Relaxed structures from a DFT study of Co at the coincidence interface of Mo(001) with TiN(001)

They can include metastable forms and reference structures, such as a clean host or a free molecule. Learned potentials proposed many of the starting structures, and made any amorphous part.

A slab (CoMo74N36Ti36, net moment 2.5 μB), relaxed in r2SCAN with the first 26 atoms held:
147
Lattice="6.3013 6.3013 0 -6.3013 6.3013 0 0 0 35.49" pbc="T T F"
Ti 0.128 2.231 12.841
N -2.032 6.373 12.768
Ti 2.118 4.221 12.874
Ti 0.077 6.375 12.884
Ti -2.03 8.482 12.884
Ti 2.101 8.51 12.869
Ti 0.106 10.506 12.869
Ti -2.035 4.213 12.968
N -4.114 4.291 12.956
N 0.045 4.298 12.969
N 4.235 4.281 12.975
N 2.178 6.338 12.975
Ti -4.191 6.37 12.968
Ti 4.269 6.372 12.971
N 0.043 8.448 12.971
N -4.107 8.45 12.969
N 0.029 0.049 13.082
N -2.054 2.132 13.082
Mo -3.588 4.816 15.112
Mo -0.289 4.812 15.117
Mo 2.977 5.08 15.126
Mo -3.592 8.115 15.117
Mo -0.277 8.128 15.126
Mo -0.518 1.585 15.201
Mo 3.044 7.966 15.172
Mo -0.438 11.449 15.172
Co -1.972 4.102 4.724
N 2.162 4.263 6.511
N -4.153 6.368 6.513
N 0.067 6.371 6.521
N 4.257 6.36 6.511
N 2.147 8.445 6.548
N -2.044 8.465 6.501
N 0.05 10.566 6.521
Ti -2.044 2.116 6.62
N 0.069 2.139 6.561
Ti -4.191 4.261 6.645
N -2.049 4.27 6.559
Ti 0.1 4.262 6.626
Ti -2.042 6.408 6.627
Ti 0.061 0.062 6.685
Ti 4.256 4.26 6.68
Ti 2.153 6.364 6.679
Ti -4.147 8.454 6.679
Ti 0.059 8.455 6.679
Ti -2.043 4.253 8.631
N -2.045 6.362 8.64
N 0.057 0.06 8.692
N -2.044 2.158 8.676
Ti 0.047 2.174 8.715
N 2.156 2.155 8.678
Ti 2.15 4.25 8.693
N -4.142 4.263 8.671
N 0.054 4.262 8.662
N 4.258 4.262 8.68
Ti -4.143 6.356 8.674
Ti 0.054 6.353 8.68
N 2.157 6.362 8.68
Ti 4.26 6.363 8.693
Ti -2.043 8.47 8.682
N 0.058 8.458 8.673
Ti 2.166 8.476 8.703
Ti 0.06 10.554 8.706
Ti 0.039 0.06 10.831
N 0.057 2.161 10.809
N -2.044 4.248 10.821
Ti -4.119 4.284 10.798
Ti 0.036 4.277 10.793
N 2.154 4.26 10.807
Ti 4.253 4.295 10.802
Ti -2.057 6.346 10.802
N -4.157 6.361 10.834
N 0.065 6.362 10.813
Ti 2.19 6.36 10.808
Ti -4.126 8.442 10.783
N -2.043 8.468 10.811
Ti 0.045 8.451 10.772
N 2.159 8.463 10.814
N 0.059 10.565 10.813
Ti -2.044 2.145 10.852
N 4.263 6.37 10.851
Mo 1.242 3.347 16.615
Mo -1.913 6.491 16.565
Mo 1.224 6.499 16.614
Mo -1.906 9.627 16.611
Mo 1.232 9.637 16.626
Mo -1.909 3.365 16.652
Mo -5.04 6.496 16.652
Mo 4.383 6.487 16.806
Mo -3.481 4.924 18.234
Mo -0.338 4.93 18.23
Mo 2.801 4.906 18.233
Mo -3.475 8.067 18.232
Mo -0.343 8.061 18.228
Mo 2.795 8.078 18.247
Mo -0.325 1.778 18.258
Mo -0.327 11.201 18.25
Mo 1.239 3.344 19.793
Mo -1.911 3.352 19.804
Mo -5.055 6.492 19.8
Mo -1.912 6.495 19.77
Mo 1.231 6.491 19.797
Mo -1.915 9.637 19.788
Mo 1.237 9.643 19.807
Mo 4.39 6.492 19.854
Mo -0.336 1.769 21.393
Mo -3.486 4.918 21.382
Mo -0.337 4.92 21.38
Mo 2.812 4.916 21.385
Mo -3.486 8.068 21.384
Mo -0.341 8.067 21.375
Mo 2.814 8.069 21.384
Mo -0.336 11.217 21.39
Mo 1.238 3.345 22.943
Mo -5.064 6.492 22.945
Mo -1.914 3.342 22.96
Mo -1.912 6.492 22.951
Mo 1.239 6.496 22.977
Mo 4.388 6.492 22.976
Mo -1.912 9.644 22.955
Mo 1.238 9.641 22.98
Mo -0.358 1.769 24.528
Mo -3.484 4.903 24.528
Mo -0.341 4.935 24.527
Mo 2.814 4.931 24.525
Mo -3.464 8.067 24.528
Mo -0.328 8.067 24.511
Mo 2.802 8.069 24.512
Mo -0.34 11.203 24.528
Mo -1.934 3.333 26.143
Mo 1.239 3.353 26.066
Mo -5.063 6.481 26.066
Mo -1.893 6.502 26.14
Mo 4.366 6.503 26.144
Mo -1.89 9.633 26.138
Mo 1.237 6.511 26.177
Mo 1.238 9.626 26.179
Mo -0.466 8.068 27.526
Mo 2.932 8.068 27.525
Mo -0.247 1.771 27.649
Mo -0.271 4.828 27.594
Mo 2.742 4.816 27.595
Mo -3.555 5.012 27.595
Mo -3.573 8.067 27.648
Mo -0.269 11.316 27.596
Mo 1.236 3.359 28.992
Mo -5.063 6.479 28.99

A slab (CoMo74N36Ti36, net moment 2.4 μB), relaxed in r2SCAN with the first 26 atoms held:
147
Lattice="6.3013 6.3013 0 -6.3013 6.3013 0 0 0 35.49" pbc="T T F"
Ti 0.128 2.231 12.841
N -2.032 6.373 12.768
Ti 2.118 4.221 12.874
Ti 0.077 6.375 12.884
Ti -2.03 8.482 12.884
Ti 2.101 8.51 12.869
Ti 0.106 10.506 12.869
Ti -2.035 4.213 12.968
N -4.114 4.291 12.956
N 0.045 4.298 12.969
N 4.235 4.281 12.975
N 2.178 6.338 12.975
Ti -4.191 6.37 12.968
Ti 4.269 6.372 12.971
N 0.043 8.448 12.971
N -4.107 8.45 12.969
N 0.029 0.049 13.082
N -2.054 2.132 13.082
Mo -3.588 4.816 15.112
Mo -0.289 4.812 15.117
Mo 2.977 5.08 15.126
Mo -3.592 8.115 15.117
Mo -0.277 8.128 15.126
Mo -0.518 1.585 15.201
Mo 3.044 7.966 15.172
Mo -0.438 11.449 15.172
Co 2.147 8.456 4.753
N 0.055 2.156 6.533
N -2.033 4.267 6.513
N 2.161 4.262 6.516
N -4.145 6.362 6.498
N 0.049 6.351 6.518
N 4.268 6.352 6.527
N -2.042 8.463 6.501
N 0.045 10.577 6.54
Ti -2.02 2.156 6.625
Ti -4.141 4.288 6.622
Ti 2.163 6.333 6.622
Ti 0.035 8.459 6.614
Ti 0.053 0.053 6.683
Ti 0.05 4.267 6.674
Ti 4.265 4.264 6.678
Ti -2.037 6.356 6.652
Ti -4.141 8.458 6.679
N 2.165 8.458 6.662
N -2.041 6.358 8.646
N 0.055 0.058 8.689
N -2.038 2.16 8.677
Ti 0.061 2.163 8.72
N 2.157 2.158 8.676
Ti -2.054 4.247 8.668
N -4.141 4.265 8.667
N 0.052 4.264 8.673
Ti 2.152 4.25 8.693
N 4.262 4.262 8.678
Ti -4.147 6.366 8.671
Ti 0.072 6.373 8.675
N 2.158 6.356 8.666
Ti 4.25 6.371 8.691
Ti -2.045 8.464 8.679
N 0.055 8.461 8.657
Ti 2.158 8.464 8.68
Ti 0.073 10.546 8.7
Ti 0.038 0.058 10.831
Ti -2.048 2.142 10.847
N 0.055 2.161 10.808
N -2.043 4.248 10.833
Ti -4.12 4.284 10.803
Ti 0.037 4.28 10.781
N 2.156 4.261 10.807
Ti 4.256 4.296 10.808
Ti -2.055 6.347 10.798
N -4.156 6.358 10.83
N 0.065 6.362 10.812
Ti 2.191 6.361 10.821
Ti -4.123 8.441 10.771
N -2.038 8.47 10.809
Ti 0.048 8.451 10.784
N 2.159 8.463 10.807
N 0.058 10.564 10.814
N 4.264 6.367 10.854
Mo 1.242 3.347 16.615
Mo -1.912 6.491 16.564
Mo 1.225 6.499 16.614
Mo -1.906 9.628 16.611
Mo 1.232 9.638 16.627
Mo -1.909 3.366 16.653
Mo -5.039 6.496 16.652
Mo 4.384 6.487 16.806
Mo -3.48 4.925 18.235
Mo -0.337 4.931 18.23
Mo 2.802 4.906 18.233
Mo -3.475 8.068 18.232
Mo -0.343 8.061 18.228
Mo 2.795 8.079 18.247
Mo -0.325 1.779 18.258
Mo -0.327 11.202 18.25
Mo 1.24 3.344 19.794
Mo -1.911 3.352 19.805
Mo -5.054 6.493 19.801
Mo -1.912 6.495 19.77
Mo 1.231 6.491 19.797
Mo -1.915 9.637 19.789
Mo 1.238 9.644 19.807
Mo 4.39 6.493 19.854
Mo -0.336 1.769 21.393
Mo -3.486 4.918 21.382
Mo -0.337 4.92 21.381
Mo 2.812 4.916 21.385
Mo -3.486 8.068 21.384
Mo -0.341 8.068 21.376
Mo 2.814 8.069 21.384
Mo -0.335 11.218 21.391
Mo 1.239 3.345 22.944
Mo -5.064 6.492 22.945
Mo -1.913 3.342 22.961
Mo -1.911 6.493 22.951
Mo 1.24 6.497 22.978
Mo 4.389 6.493 22.976
Mo -1.912 9.645 22.955
Mo 1.238 9.641 22.98
Mo -0.358 1.769 24.529
Mo -3.484 4.903 24.529
Mo -0.341 4.936 24.527
Mo 2.814 4.932 24.526
Mo -3.464 8.067 24.529
Mo -0.328 8.068 24.511
Mo 2.802 8.069 24.512
Mo -0.339 11.203 24.528
Mo -1.934 3.334 26.143
Mo 1.239 3.354 26.066
Mo -5.063 6.482 26.066
Mo -1.892 6.503 26.14
Mo 4.366 6.503 26.144
Mo -1.89 9.634 26.138
Mo 1.238 6.511 26.177
Mo 1.239 9.627 26.179
Mo -0.467 8.068 27.527
Mo 2.93 8.068 27.525
Mo -0.246 1.771 27.649
Mo -0.27 4.829 27.594
Mo 2.743 4.816 27.595
Mo -3.554 5.013 27.595
Mo -3.573 8.068 27.648
Mo -0.268 11.316 27.596
Mo 1.236 3.359 28.993
Mo -5.062 6.479 28.99
